Relaxed structures from a DFT study of GaCl3 adsorbed on Ir(111), with a quarter layer of O in fcc hollows (2×2)

They can include metastable forms and reference structures, such as a clean host or a free molecule. Learned potentials proposed many of the starting structures, and made any amorphous part.

A slab (Cl3GaIr64O4), relaxed in r2SCAN+rVV10 with the first 32 atoms held:
72
Lattice="10.8437 0 0 -5.4218 9.3909 0 0 0 29" pbc="T T F"
Ir 0 1.565 5
Ir 2.711 1.565 5
Ir 5.422 1.565 5
Ir 8.133 1.565 5
Ir -1.355 3.913 5
Ir 1.355 3.913 5
Ir 4.066 3.913 5
Ir 6.777 3.913 5
Ir -2.711 6.261 5
Ir 0 6.261 5
Ir 2.711 6.261 5
Ir 5.422 6.261 5
Ir -4.066 8.608 5
Ir -1.355 8.608 5
Ir 1.355 8.608 5
Ir 4.066 8.608 5
Ir 1.355 0.783 7.213
Ir 4.066 0.783 7.213
Ir 6.777 0.783 7.213
Ir 9.488 0.783 7.213
Ir 0 3.13 7.213
Ir 2.711 3.13 7.213
Ir 5.422 3.13 7.213
Ir 8.133 3.13 7.213
Ir -1.355 5.478 7.213
Ir 1.355 5.478 7.213
Ir 4.066 5.478 7.213
Ir 6.777 5.478 7.213
Ir -2.711 7.826 7.213
Ir 0 7.826 7.213
Ir 2.711 7.826 7.213
Ir 5.422 7.826 7.213
Ir 1.355 2.346 9.39
Ir 6.784 2.346 9.39
Ir -1.351 2.357 9.405
Ir 4.067 2.351 9.374
Ir -2.7 4.69 9.4
Ir -0.015 4.693 9.408
Ir 2.715 4.69 9.373
Ir 5.422 4.691 9.373
Ir -4.061 7.046 9.405
Ir -1.362 7.045 9.424
Ir 1.351 7.045 9.378
Ir 4.072 7.043 9.389
Ir -5.407 9.384 9.394
Ir -2.713 9.386 9.406
Ir 0.007 9.387 9.371
Ir 2.711 9.386 9.377
Ir 0.077 1.597 11.613
Ir 2.661 1.619 11.625
Ir 5.477 1.596 11.624
Ir 8.058 1.59 11.615
Ir 6.757 3.833 11.62
Ir -1.352 3.897 11.639
Ir 1.373 3.859 11.623
Ir 4.068 3.913 11.55
Ir -0.003 6.286 11.621
Ir 2.76 6.29 11.633
Ir 5.341 6.284 11.621
Ir 4.059 8.525 11.622
Ir -4.071 8.609 11.634
Ir 1.373 8.614 11.56
Ir -2.648 6.271 11.654
Ir -1.306 8.575 11.656
O 9.49 0.777 12.8
O 6.713 5.437 12.826
O 4.069 0.859 12.853
O 1.386 5.464 12.858
Ga -1.97 7.395 13.763
Cl -1.377 3.866 13.94
Cl -3.996 8.549 14.066
Cl -1.038 7.205 15.639

A slab (Cl3GaIr64O4), relaxed in r2SCAN+rVV10 with the first 32 atoms held:
72
Lattice="10.8437 0 0 -5.4218 9.3909 0 0 0 29" pbc="T T F"
Ir 0 1.565 5
Ir 2.711 1.565 5
Ir 5.422 1.565 5
Ir 8.133 1.565 5
Ir -1.355 3.913 5
Ir 1.355 3.913 5
Ir 4.066 3.913 5
Ir 6.777 3.913 5
Ir -2.711 6.261 5
Ir 0 6.261 5
Ir 2.711 6.261 5
Ir 5.422 6.261 5
Ir -4.066 8.608 5
Ir -1.355 8.608 5
Ir 1.355 8.608 5
Ir 4.066 8.608 5
Ir 1.355 0.783 7.213
Ir 4.066 0.783 7.213
Ir 6.777 0.783 7.213
Ir 9.488 0.783 7.213
Ir 0 3.13 7.213
Ir 2.711 3.13 7.213
Ir 5.422 3.13 7.213
Ir 8.133 3.13 7.213
Ir -1.355 5.478 7.213
Ir 1.355 5.478 7.213
Ir 4.066 5.478 7.213
Ir 6.777 5.478 7.213
Ir -2.711 7.826 7.213
Ir 0 7.826 7.213
Ir 2.711 7.826 7.213
Ir 5.422 7.826 7.213
Ir -1.353 2.347 9.383
Ir 4.073 2.347 9.385
Ir 6.782 2.341 9.399
Ir 1.36 2.356 9.419
Ir -2.706 4.69 9.381
Ir -0.004 4.69 9.375
Ir 2.721 4.691 9.372
Ir 5.425 4.69 9.384
Ir -4.062 7.043 9.383
Ir -1.345 7.039 9.402
Ir 1.358 7.049 9.391
Ir 4.063 7.04 9.404
Ir -5.415 9.385 9.376
Ir -2.708 9.386 9.382
Ir 0.012 9.385 9.399
Ir 2.705 9.384 9.406
Ir 0.051 1.586 11.639
Ir 2.656 1.592 11.643
Ir 5.476 1.609 11.634
Ir 8.078 1.608 11.632
Ir 6.778 3.849 11.636
Ir -1.345 3.913 11.563
Ir 1.355 3.851 11.597
Ir 4.059 3.915 11.559
Ir -2.66 6.287 11.633
Ir -0.066 6.279 11.574
Ir 2.781 6.278 11.578
Ir 5.372 6.29 11.64
Ir -1.376 8.543 11.626
Ir -4.065 8.606 11.559
Ir 1.358 8.588 11.634
Ir 4.09 8.551 11.625
O 4.068 0.777 12.832
O 9.484 0.781 12.84
O 6.779 5.479 12.838
O 1.357 5.535 12.934
Cl 1.348 8.508 14.072
Ga 1.319 6.291 14.681
Cl -0.586 5.794 15.471
Cl 3.177 5.789 15.568

A slab (Cl3GaIr64O4), relaxed in r2SCAN+rVV10 with the first 32 atoms held:
72
Lattice="10.8437 0 0 -5.4218 9.3909 0 0 0 29" pbc="T T F"
Ir 0 1.565 5
Ir 2.711 1.565 5
Ir 5.422 1.565 5
Ir 8.133 1.565 5
Ir -1.355 3.913 5
Ir 1.355 3.913 5
Ir 4.066 3.913 5
Ir 6.777 3.913 5
Ir -2.711 6.261 5
Ir 0 6.261 5
Ir 2.711 6.261 5
Ir 5.422 6.261 5
Ir -4.066 8.608 5
Ir -1.355 8.608 5
Ir 1.355 8.608 5
Ir 4.066 8.608 5
Ir 1.355 0.783 7.213
Ir 4.066 0.783 7.213
Ir 6.777 0.783 7.213
Ir 9.488 0.783 7.213
Ir 0 3.13 7.213
Ir 2.711 3.13 7.213
Ir 5.422 3.13 7.213
Ir 8.133 3.13 7.213
Ir -1.355 5.478 7.213
Ir 1.355 5.478 7.213
Ir 4.066 5.478 7.213
Ir 6.777 5.478 7.213
Ir -2.711 7.826 7.213
Ir 0 7.826 7.213
Ir 2.711 7.826 7.213
Ir 5.422 7.826 7.213
Ir 1.357 2.347 9.391
Ir 4.072 2.347 9.377
Ir 6.782 2.345 9.389
Ir -1.353 2.36 9.4
Ir -2.699 4.692 9.399
Ir -0.003 4.694 9.402
Ir 2.718 4.691 9.368
Ir 5.423 4.691 9.374
Ir -4.066 7.045 9.373
Ir -1.352 7.032 9.424
Ir 4.066 7.043 9.392
Ir 1.357 7.052 9.406
Ir -5.415 9.387 9.374
Ir -2.704 9.382 9.379
Ir 0.014 9.375 9.404
Ir 2.702 9.383 9.404
Ir 4.068 3.911 11.55
Ir 0.071 1.597 11.621
Ir 2.657 1.599 11.633
Ir 5.467 1.612 11.628
Ir 8.067 1.616 11.61
Ir 1.377 3.841 11.621
Ir 6.758 3.844 11.623
Ir -1.351 3.906 11.635
Ir 2.788 6.28 11.619
Ir 5.363 6.292 11.627
Ir 4.088 8.537 11.619
Ir -4.076 8.619 11.557
Ir -1.379 8.588 11.624
Ir 1.371 8.616 11.639
Ir -2.702 6.321 11.657
Ir -0.04 6.308 11.651
O 9.488 0.791 12.806
O 1.421 5.447 12.832
O 4.066 0.819 12.851
O 6.713 5.443 12.851
Ga -1.347 6.35 13.765
Cl 1.389 8.639 13.941
Cl -1.346 4.018 14.067
Cl -1.644 7.247 15.644

A slab (Cl3GaIr64O4), relaxed in r2SCAN+rVV10 with the first 32 atoms held:
72
Lattice="10.8437 0 0 -5.4218 9.3909 0 0 0 29" pbc="T T F"
Ir 0 1.565 5
Ir 2.711 1.565 5
Ir 5.422 1.565 5
Ir 8.133 1.565 5
Ir -1.355 3.913 5
Ir 1.355 3.913 5
Ir 4.066 3.913 5
Ir 6.777 3.913 5
Ir -2.711 6.261 5
Ir 0 6.261 5
Ir 2.711 6.261 5
Ir 5.422 6.261 5
Ir -4.066 8.608 5
Ir -1.355 8.608 5
Ir 1.355 8.608 5
Ir 4.066 8.608 5
Ir 1.355 0.783 7.213
Ir 4.066 0.783 7.213
Ir 6.777 0.783 7.213
Ir 9.488 0.783 7.213
Ir 0 3.13 7.213
Ir 2.711 3.13 7.213
Ir 5.422 3.13 7.213
Ir 8.133 3.13 7.213
Ir -1.355 5.478 7.213
Ir 1.355 5.478 7.213
Ir 4.066 5.478 7.213
Ir 6.777 5.478 7.213
Ir -2.711 7.826 7.213
Ir 0 7.826 7.213
Ir 2.711 7.826 7.213
Ir 5.422 7.826 7.213
Ir 0.006 0 9.38
Ir 1.356 2.348 9.399
Ir 4.068 2.347 9.383
Ir -1.351 2.356 9.407
Ir 6.783 2.351 9.402
Ir -2.701 4.69 9.386
Ir -0.005 4.688 9.407
Ir 2.714 4.69 9.379
Ir 5.42 4.689 9.376
Ir -4.061 7.048 9.377
Ir -1.356 7.036 9.404
Ir 1.36 7.045 9.38
Ir 4.081 7.035 9.417
Ir -2.709 9.389 9.383
Ir 0.008 9.386 9.379
Ir 2.711 9.386 9.38
Ir 0.062 1.586 11.632
Ir 2.654 1.598 11.638
Ir 5.47 1.59 11.633
Ir 8.069 1.579 11.626
Ir 1.368 3.848 11.633
Ir 6.756 3.842 11.576
Ir -1.37 3.92 11.632
Ir 4.075 3.917 11.56
Ir -2.657 6.315 11.582
Ir -0.044 6.309 11.628
Ir 2.762 6.291 11.639
Ir 5.371 6.288 11.594
Ir 4.066 8.549 11.639
Ir -4.066 8.599 11.56
Ir -1.352 8.555 11.634
Ir 1.357 8.607 11.561
O 4.068 0.783 12.841
O 9.484 0.784 12.836
O 1.352 5.481 12.836
O 6.83 5.451 12.935
Cl -1.444 3.964 14.071
Ga 7.429 4.98 14.679
Cl 6.05 3.512 15.355
Cl -2.986 6.789 15.688

A slab (Cl3GaIr64O4), relaxed in r2SCAN+rVV10 with the first 32 atoms held:
72
Lattice="10.8437 0 0 -5.4218 9.3909 0 0 0 29" pbc="T T F"
Ir 0 1.565 5
Ir 2.711 1.565 5
Ir 5.422 1.565 5
Ir 8.133 1.565 5
Ir -1.355 3.913 5
Ir 1.355 3.913 5
Ir 4.066 3.913 5
Ir 6.777 3.913 5
Ir -2.711 6.261 5
Ir 0 6.261 5
Ir 2.711 6.261 5
Ir 5.422 6.261 5
Ir -4.066 8.608 5
Ir -1.355 8.608 5
Ir 1.355 8.608 5
Ir 4.066 8.608 5
Ir 1.355 0.783 7.213
Ir 4.066 0.783 7.213
Ir 6.777 0.783 7.213
Ir 9.488 0.783 7.213
Ir 0 3.13 7.213
Ir 2.711 3.13 7.213
Ir 5.422 3.13 7.213
Ir 8.133 3.13 7.213
Ir -1.355 5.478 7.213
Ir 1.355 5.478 7.213
Ir 4.066 5.478 7.213
Ir 6.777 5.478 7.213
Ir -2.711 7.826 7.213
Ir 0 7.826 7.213
Ir 2.711 7.826 7.213
Ir 5.422 7.826 7.213
Ir 0.009 -0.001 9.399
Ir 1.356 2.337 9.426
Ir 6.784 2.348 9.39
Ir -1.353 2.357 9.406
Ir 4.07 2.351 9.372
Ir -2.696 4.689 9.399
Ir -0.005 4.683 9.408
Ir 2.714 4.686 9.377
Ir 5.423 4.691 9.377
Ir -1.354 7.04 9.39
Ir 1.357 7.045 9.374
Ir 4.073 7.043 9.39
Ir -4.061 7.055 9.403
Ir -2.715 9.389 9.403
Ir 0.008 9.385 9.369
Ir 2.712 9.389 9.372
Ir 5.481 1.595 11.625
Ir 8.055 1.589 11.618
Ir 6.76 3.836 11.621
Ir -1.361 3.922 11.638
Ir 1.38 3.898 11.621
Ir 4.082 3.924 11.559
Ir -2.644 6.314 11.614
Ir -0.041 6.309 11.624
Ir 2.763 6.29 11.632
Ir 5.347 6.299 11.618
Ir -1.333 8.547 11.621
Ir 4.046 8.532 11.623
Ir -4.066 8.604 11.634
Ir 1.36 8.608 11.551
Ir 0.042 1.615 11.653
Ir 2.708 1.621 11.656
O 9.422 0.751 12.828
O 6.772 5.487 12.799
O 4.135 0.751 12.856
O 1.358 5.516 12.855
Ga 1.357 1.666 13.762
Cl -1.414 3.943 13.94
Cl -4.085 8.721 14.064
Cl 1.642 2.56 15.644

A slab (Cl3GaIr64O4), relaxed in rev-vdW-DF2 with the first 32 atoms held:
72
Lattice="10.9141 0 0 -5.4571 9.4519 0 0 0 29.1885" pbc="T T F"
Ir 0 1.575 5.033
Ir 2.729 1.575 5.033
Ir 5.457 1.575 5.033
Ir 8.186 1.575 5.033
Ir -1.364 3.938 5.033
Ir 1.364 3.938 5.033
Ir 4.092 3.938 5.033
Ir 6.821 3.938 5.033
Ir -2.729 6.302 5.033
Ir 0 6.302 5.033
Ir 2.729 6.302 5.033
Ir 5.457 6.302 5.033
Ir -4.092 8.664 5.033
Ir -1.364 8.664 5.033
Ir 1.364 8.664 5.033
Ir 4.092 8.664 5.033
Ir 1.364 0.788 7.26
Ir 4.092 0.788 7.26
Ir 6.821 0.788 7.26
Ir 9.55 0.788 7.26
Ir 0 3.15 7.26
Ir 2.729 3.15 7.26
Ir 5.457 3.15 7.26
Ir 8.186 3.15 7.26
Ir -1.364 5.514 7.26
Ir 1.364 5.514 7.26
Ir 4.092 5.514 7.26
Ir 6.821 5.514 7.26
Ir -2.729 7.877 7.26
Ir 0 7.877 7.26
Ir 2.729 7.877 7.26
Ir 5.457 7.877 7.26
Ir 0.004 0.001 9.441
Ir 2.73 0 9.445
Ir 4.094 2.362 9.445
Ir -2.719 4.721 9.447
Ir 2.73 4.722 9.441
Ir 5.456 4.72 9.439
Ir -4.088 7.093 9.439
Ir 1.367 7.091 9.441
Ir 0.006 9.449 9.44
Ir 2.729 9.449 9.441
Ir -1.361 2.372 9.469
Ir 1.365 2.363 9.466
Ir 6.827 2.367 9.471
Ir -0.006 4.719 9.469
Ir -1.365 7.083 9.471
Ir 4.106 7.082 9.485
Ir 4.101 3.943 11.634
Ir -4.093 8.655 11.634
Ir 1.364 8.665 11.636
Ir 0.057 1.593 11.704
Ir 2.675 1.606 11.712
Ir 5.501 1.598 11.706
Ir 8.127 1.584 11.699
Ir -1.378 3.946 11.706
Ir 1.377 3.88 11.704
Ir 6.8 3.873 11.651
Ir -0.037 6.347 11.699
Ir 2.772 6.33 11.711
Ir 5.411 6.328 11.666
Ir -2.682 6.353 11.652
Ir -1.362 8.616 11.707
Ir 4.09 8.613 11.711
O 4.094 0.788 12.935
O 9.548 0.79 12.933
O 1.361 5.515 12.933
O 6.877 5.483 13.027
Cl -1.448 3.987 14.155
Ga 7.519 5.091 14.806
Cl 6.141 3.677 15.627
Cl -2.883 6.972 15.685

A slab (Cl3GaIr64O4), relaxed in vdW-DF2 with the first 32 atoms held:
72
Lattice="11.2731 0 0 -5.6365 9.7628 0 0 0 30.1484" pbc="T T F"
Ir 0 1.627 5.198
Ir 2.818 1.627 5.198
Ir 5.637 1.627 5.198
Ir 8.455 1.627 5.198
Ir -1.409 4.068 5.198
Ir 1.409 4.068 5.198
Ir 4.227 4.068 5.198
Ir 7.045 4.068 5.198
Ir -2.818 6.509 5.198
Ir 0 6.509 5.198
Ir 2.818 6.509 5.198
Ir 5.637 6.509 5.198
Ir -4.227 8.949 5.198
Ir -1.409 8.949 5.198
Ir 1.409 8.949 5.198
Ir 4.227 8.949 5.198
Ir 1.409 0.814 7.499
Ir 4.227 0.814 7.499
Ir 7.045 0.814 7.499
Ir 9.864 0.814 7.499
Ir 0 3.254 7.499
Ir 2.818 3.254 7.499
Ir 5.637 3.254 7.499
Ir 8.455 3.254 7.499
Ir -1.409 5.695 7.499
Ir 1.409 5.695 7.499
Ir 4.227 5.695 7.499
Ir 7.045 5.695 7.499
Ir -2.818 8.136 7.499
Ir 0 8.136 7.499
Ir 2.818 8.136 7.499
Ir 5.637 8.136 7.499
Ir 0.005 0 9.741
Ir 2.819 0.001 9.744
Ir 4.227 2.44 9.745
Ir -2.809 4.876 9.746
Ir 2.821 4.877 9.741
Ir 5.634 4.878 9.74
Ir -4.225 7.326 9.74
Ir 1.412 7.324 9.743
Ir 0.009 9.758 9.739
Ir 2.818 9.76 9.743
Ir -1.407 2.45 9.774
Ir 1.406 2.442 9.77
Ir 7.047 2.446 9.766
Ir -0.006 4.875 9.774
Ir -1.413 7.319 9.765
Ir 4.239 7.316 9.783
Ir 7.02 3.956 12.046
Ir 4.236 4.073 12.006
Ir -2.734 6.587 12.044
Ir -4.227 8.939 12.006
Ir 1.413 8.947 12.004
Ir 0.102 1.673 12.111
Ir 2.727 1.68 12.119
Ir 5.711 1.674 12.112
Ir 8.341 1.67 12.102
Ir 1.421 3.957 12.11
Ir -1.427 4.078 12.08
Ir -0.094 6.587 12.102
Ir 2.918 6.559 12.123
Ir 5.55 6.559 12.089
Ir 4.234 8.839 12.123
Ir -1.412 8.862 12.112
O 9.85 0.814 13.228
O 1.402 5.707 13.228
O 4.23 0.812 13.264
O 7.104 5.663 13.364
Cl -1.591 4.175 14.698
Ga 7.69 5.336 15.232
Cl 6.216 3.974 16.081
Cl -3.127 7.301 16.057

A slab (Cl3GaIr64O4), relaxed in rev-vdW-DF2 with the first 32 atoms held:
72
Lattice="10.9141 0 0 -5.4571 9.4519 0 0 0 29.1885" pbc="T T F"
Ir 0 1.575 5.033
Ir 2.729 1.575 5.033
Ir 5.457 1.575 5.033
Ir 8.186 1.575 5.033
Ir -1.364 3.938 5.033
Ir 1.364 3.938 5.033
Ir 4.092 3.938 5.033
Ir 6.821 3.938 5.033
Ir -2.729 6.302 5.033
Ir 0 6.302 5.033
Ir 2.729 6.302 5.033
Ir 5.457 6.302 5.033
Ir -4.092 8.664 5.033
Ir -1.364 8.664 5.033
Ir 1.364 8.664 5.033
Ir 4.092 8.664 5.033
Ir 1.364 0.788 7.26
Ir 4.092 0.788 7.26
Ir 6.821 0.788 7.26
Ir 9.55 0.788 7.26
Ir 0 3.15 7.26
Ir 2.729 3.15 7.26
Ir 5.457 3.15 7.26
Ir 8.186 3.15 7.26
Ir -1.364 5.514 7.26
Ir 1.364 5.514 7.26
Ir 4.092 5.514 7.26
Ir 6.821 5.514 7.26
Ir -2.729 7.877 7.26
Ir 0 7.877 7.26
Ir 2.729 7.877 7.26
Ir 5.457 7.877 7.26
Ir 4.097 2.362 9.438
Ir 2.733 4.723 9.43
Ir 5.458 4.723 9.436
Ir -4.093 7.09 9.436
Ir -5.452 9.45 9.435
Ir -2.723 9.445 9.441
Ir -1.363 2.376 9.461
Ir 1.365 2.363 9.458
Ir 6.825 2.361 9.456
Ir -2.718 4.723 9.461
Ir -0.005 4.724 9.464
Ir -1.362 7.08 9.49
Ir 1.365 7.099 9.468
Ir 4.092 7.089 9.458
Ir 0.014 9.438 9.466
Ir 2.718 9.445 9.465
Ir 4.094 3.937 11.623
Ir -4.103 8.675 11.631
Ir 0.064 1.603 11.693
Ir 2.678 1.607 11.707
Ir 5.497 1.621 11.7
Ir 8.127 1.622 11.681
Ir -1.361 3.933 11.71
Ir 1.386 3.869 11.693
Ir 6.801 3.873 11.696
Ir -0.034 6.343 11.721
Ir 2.802 6.318 11.691
Ir 5.401 6.331 11.701
Ir -2.724 6.358 11.728
Ir -1.389 8.649 11.696
Ir 4.114 8.6 11.691
Ir 1.379 8.672 11.715
O 4.092 0.825 12.943
O 9.55 0.795 12.904
O 1.432 5.48 12.925
O 6.755 5.477 12.941
Ga -1.355 6.439 13.857
Cl 1.391 8.693 14.027
Cl -1.357 4.051 14.143
Cl -1.647 7.3 15.778

A slab (Cl3GaIr64O4), relaxed in vdW-DF2 with the first 32 atoms held:
72
Lattice="11.2731 0 0 -5.6365 9.7628 0 0 0 30.1484" pbc="T T F"
Ir 0 1.627 5.198
Ir 2.818 1.627 5.198
Ir 5.637 1.627 5.198
Ir 8.455 1.627 5.198
Ir -1.409 4.068 5.198
Ir 1.409 4.068 5.198
Ir 4.227 4.068 5.198
Ir 7.045 4.068 5.198
Ir -2.818 6.509 5.198
Ir 0 6.509 5.198
Ir 2.818 6.509 5.198
Ir 5.637 6.509 5.198
Ir -4.227 8.949 5.198
Ir -1.409 8.949 5.198
Ir 1.409 8.949 5.198
Ir 4.227 8.949 5.198
Ir 1.409 0.814 7.499
Ir 4.227 0.814 7.499
Ir 7.045 0.814 7.499
Ir 9.864 0.814 7.499
Ir 0 3.254 7.499
Ir 2.818 3.254 7.499
Ir 5.637 3.254 7.499
Ir 8.455 3.254 7.499
Ir -1.409 5.695 7.499
Ir 1.409 5.695 7.499
Ir 4.227 5.695 7.499
Ir 7.045 5.695 7.499
Ir -2.818 8.136 7.499
Ir 0 8.136 7.499
Ir 2.818 8.136 7.499
Ir 5.637 8.136 7.499
Ir 4.231 2.439 9.734
Ir 2.822 4.879 9.726
Ir 5.638 4.88 9.731
Ir -4.22 7.318 9.741
Ir -5.632 9.758 9.735
Ir -2.811 9.754 9.735
Ir 1.406 2.442 9.76
Ir 7.047 2.44 9.756
Ir -1.411 2.452 9.766
Ir -2.802 4.878 9.765
Ir -0.008 4.886 9.774
Ir -1.412 7.315 9.79
Ir 1.399 7.327 9.79
Ir 4.225 7.324 9.761
Ir 0.019 9.743 9.768
Ir 2.806 9.755 9.774
Ir 4.228 4.067 11.992
Ir -4.239 8.967 12.002
Ir 0.129 1.685 12.089
Ir 2.741 1.68 12.11
Ir 5.703 1.7 12.103
Ir 8.331 1.714 12.076
Ir 1.44 3.952 12.088
Ir 7.016 3.979 12.095
Ir -1.402 4.054 12.079
Ir 2.944 6.543 12.092
Ir 5.557 6.55 12.103
Ir -0.095 6.597 12.143
Ir 4.257 8.819 12.087
Ir -1.44 8.915 12.075
Ir 1.431 8.959 12.104
Ir -2.79 6.608 12.16
O 9.864 0.826 13.162
O 1.473 5.665 13.221
O 4.227 0.851 13.283
O 6.981 5.661 13.293
Ga -1.379 6.55 14.372
Cl 1.465 8.992 14.485
Cl -1.396 4.121 14.634
Cl -1.676 7.444 16.328
